Relaxed structures: Fm-3m ZrO2(111) on Pnma SrV2O6(100)

4 cells of ZrO2(111) on 1 of SrV2O6(100), with [10-1] along [010]; the film is strained by +1.5% and +0.7% in the plane and −1.0% along its normal. The learned potential PET-MAD placed the film on the substrate, for up to three pairs of terminations. DFT then relaxed up to 6 Å on each side of the interface, with the rest of the substrate held and the rest of the film rigid, and the same atoms of each slab alone.

The interface (104 O, 8 Sr, 16 V and 28 Zr atoms), relaxed in r2SCAN+rVV10:
156
Lattice="3.6458 0 0 0 12.5364 0 0 0 56" pbc="T T F"
O 2.731 7.79 6.614
V 2.733 8.053 8.163
O 2.732 9.717 8.457
O 0.909 7.604 8.589
O 2.734 0.281 9.228
Sr 0.91 11.001 9.553
O 2.733 7.029 10.042
O 2.738 2.771 10.252
V 0.913 7.399 10.504
V 2.734 1.184 10.619
O 0.911 0.877 11.142
O 0.915 8.892 11.099
O 2.733 11.16 11.388
O 0.912 6.295 11.824
Sr 2.733 4.689 11.863
O 2.733 1.16 12.697
O 0.911 3.212 12.794
V 2.734 10.917 13.021
V 0.909 1.587 13.056
O 2.735 9.302 13.342
O 0.912 11.394 13.348
O 2.734 5.989 14.019
Sr 0.911 7.787 14.29
O 0.911 1.328 14.705
O 2.734 11.711 14.901
O 2.734 3.578 15.119
V 0.911 11.422 15.382
V 2.734 5.154 15.491
O 0.911 9.846 15.754
O 0.911 5.443 15.973
O 2.734 7.596 16.168
Sr 2.734 1.518 16.583
O 0.911 12.257 16.854
O 2.734 5.152 17.539
O 0.911 3.062 17.588
V 2.734 7.85 17.822
V 0.911 4.686 17.883
O 2.734 9.475 18.117
O 0.911 7.384 18.166
O 2.734 0.279 18.85
Sr 0.911 11.018 19.122
O 0.911 4.941 19.536
O 2.734 7.093 19.732
O 2.734 2.69 19.951
V 0.911 7.383 20.214
V 2.734 1.114 20.323
O 0.911 8.958 20.586
O 0.911 0.825 20.804
O 2.734 11.209 21
Sr 2.734 4.75 21.415
O 0.911 6.547 21.686
O 2.733 1.118 22.371
O 0.91 3.217 22.376
V 0.91 1.605 22.714
V 2.731 10.989 22.653
O 2.73 9.362 22.924
O 0.909 11.43 23.009
O 2.726 6.25 23.831
Sr 0.905 7.887 23.809
O 0.908 1.397 24.356
O 2.725 3.64 24.574
O 2.732 11.69 24.582
V 2.722 5.142 25.138
V 0.909 11.378 25.099
O 0.909 9.787 25.436
O 0.899 5.525 25.61
Sr 2.728 1.498 26.268
O 0.909 12.261 26.504
O 2.72 5.009 27.05
O 0.897 2.934 27.262
V 0.892 4.596 27.459
O 0.907 4.991 29.009
O 3.257 0.229 30.264
O 2.757 6.61 30.295
O 1.323 2.959 30.616
O 1.056 9.382 30.559
Zr 3.138 2.054 31.207
Zr 1.364 5.299 31.219
Zr 2.881 8.383 31.208
Zr 0.98 11.508 31.303
O 3.11 4.443 31.829
O 2.879 10.683 31.906
O 1.316 0.869 32.087
O 1.046 7.208 32.052
O 3.079 2.234 33.29
O 2.924 8.488 33.308
O 1.252 5.117 33.466
O 1.084 11.358 33.499
Zr 1.16 1.079 34.148
Zr 3.066 4.199 34.097
Zr 1.181 7.333 34.136
Zr 2.917 10.447 34.133
O 2.973 0.09 34.795
O 3.016 6.349 34.794
O 1.214 3.065 34.888
O 1.132 9.32 34.902
O 1.172 1.029 36.318
O 2.995 4.163 36.318
O 1.172 7.297 36.318
O 2.995 10.431 36.318
Zr 1.172 3.119 37.038
Zr 2.995 6.253 37.038
Zr 1.172 9.387 37.038
Zr 2.995 12.521 37.038
O 2.996 2.077 37.757
O 1.173 5.211 37.757
O 2.996 8.345 37.757
O 1.173 11.479 37.757
O 1.172 3.118 39.223
O 2.995 6.252 39.223
O 1.172 9.386 39.223
O 2.995 12.52 39.223
Zr 2.995 2.074 39.943
Zr 1.172 5.208 39.943
Zr 2.995 8.342 39.943
Zr 1.172 11.477 39.943
O 1.173 1.032 40.661
O 2.996 4.166 40.661
O 1.173 7.3 40.661
O 2.996 10.434 40.661
O 2.995 2.073 42.128
O 1.172 5.207 42.128
O 2.995 8.341 42.128
O 1.172 11.476 42.128
Zr 1.172 1.03 42.848
Zr 2.995 4.164 42.848
Zr 1.172 7.298 42.848
Zr 2.995 10.432 42.848
O 1.173 3.121 43.567
O 2.996 6.255 43.567
O 1.173 9.389 43.567
O 2.996 12.524 43.567
O 1.173 1.023 45.036
O 2.996 4.157 45.036
O 1.173 7.292 45.036
O 2.996 10.426 45.036
Zr 1.168 3.111 45.75
Zr 2.991 6.245 45.75
Zr 1.168 9.379 45.75
Zr 2.991 12.514 45.75
O 2.997 2.069 46.48
O 1.174 5.203 46.48
O 2.997 8.337 46.48
O 1.174 11.471 46.48
O 1.175 3.103 47.883
O 2.997 6.237 47.883
O 1.175 9.371 47.883
O 2.997 12.505 47.883
Zr 2.994 2.072 48.606
Zr 1.171 5.206 48.606
Zr 2.994 8.34 48.606
Zr 1.171 11.474 48.606
O 1.178 1.008 49.377
O 3.001 4.142 49.377
O 1.178 7.276 49.377
O 3.001 10.41 49.377

The strained slab of Fm-3m ZrO2(111) alone (56 O and 28 Zr atoms), relaxed in r2SCAN+rVV10:
84
Lattice="3.6458 0 0 0 12.5364 0 0 0 33.6" pbc="T T F"
O 3.184 0.211 7.298
O 2.782 6.479 7.298
O 1.261 3.085 7.528
O 1.059 9.353 7.528
Zr 3.088 2.066 8.152
Zr 2.877 8.334 8.152
Zr 1.331 5.249 8.255
Zr 0.988 11.517 8.255
O 3.077 4.391 8.868
O 2.888 10.66 8.868
O 1.272 0.938 9.006
O 1.047 7.206 9.006
O 3.047 2.206 10.259
O 2.918 8.475 10.259
O 1.232 5.133 10.427
O 1.086 11.401 10.427
Zr 1.154 1.076 11.089
Zr 3.046 4.184 11.069
Zr 1.165 7.344 11.089
Zr 2.919 10.453 11.069
O 2.964 0.079 11.752
O 1.196 3.077 11.835
O 3.001 6.347 11.752
O 1.122 9.346 11.835
O 1.159 1.037 13.269
O 2.982 4.171 13.269
O 1.159 7.305 13.269
O 2.982 10.44 13.269
Zr 1.159 3.128 13.989
Zr 2.982 6.262 13.989
Zr 1.159 9.396 13.989
Zr 2.982 12.53 13.989
O 2.982 2.085 14.707
O 1.159 5.219 14.707
O 2.982 8.353 14.707
O 1.159 11.488 14.707
O 1.159 3.127 16.174
O 2.982 6.261 16.174
O 1.159 9.395 16.174
O 2.982 12.529 16.174
Zr 2.982 2.083 16.894
Zr 1.159 5.217 16.894
Zr 2.982 8.351 16.894
Zr 1.159 11.485 16.894
O 1.159 1.04 17.612
O 2.982 4.175 17.612
O 1.159 7.309 17.612
O 2.982 10.443 17.612
O 2.982 2.082 19.079
O 1.159 5.216 19.079
O 2.982 8.35 19.079
O 1.159 11.484 19.079
Zr 1.159 1.038 19.799
Zr 2.982 4.172 19.799
Zr 1.159 7.306 19.799
Zr 2.982 10.441 19.799
O 1.159 3.13 20.518
O 2.982 6.264 20.518
O 1.159 9.398 20.518
O 2.982 12.532 20.518
O 1.16 1.032 21.987
O 2.983 4.166 21.987
O 1.16 7.3 21.987
O 2.983 10.434 21.987
Zr 1.155 3.12 22.701
Zr 2.977 6.254 22.701
Zr 1.155 9.388 22.701
Zr 2.977 12.522 22.701
O 2.984 2.077 23.431
O 1.161 5.212 23.431
O 2.984 8.346 23.431
O 1.161 11.48 23.431
O 1.161 3.111 24.834
O 2.984 6.245 24.834
O 1.161 9.379 24.834
O 2.984 12.514 24.834
Zr 2.981 2.08 25.557
Zr 1.158 5.215 25.557
Zr 2.981 8.349 25.557
Zr 1.158 11.483 25.557
O 1.165 1.016 26.328
O 2.988 4.15 26.328
O 1.165 7.284 26.328
O 2.988 10.418 26.328
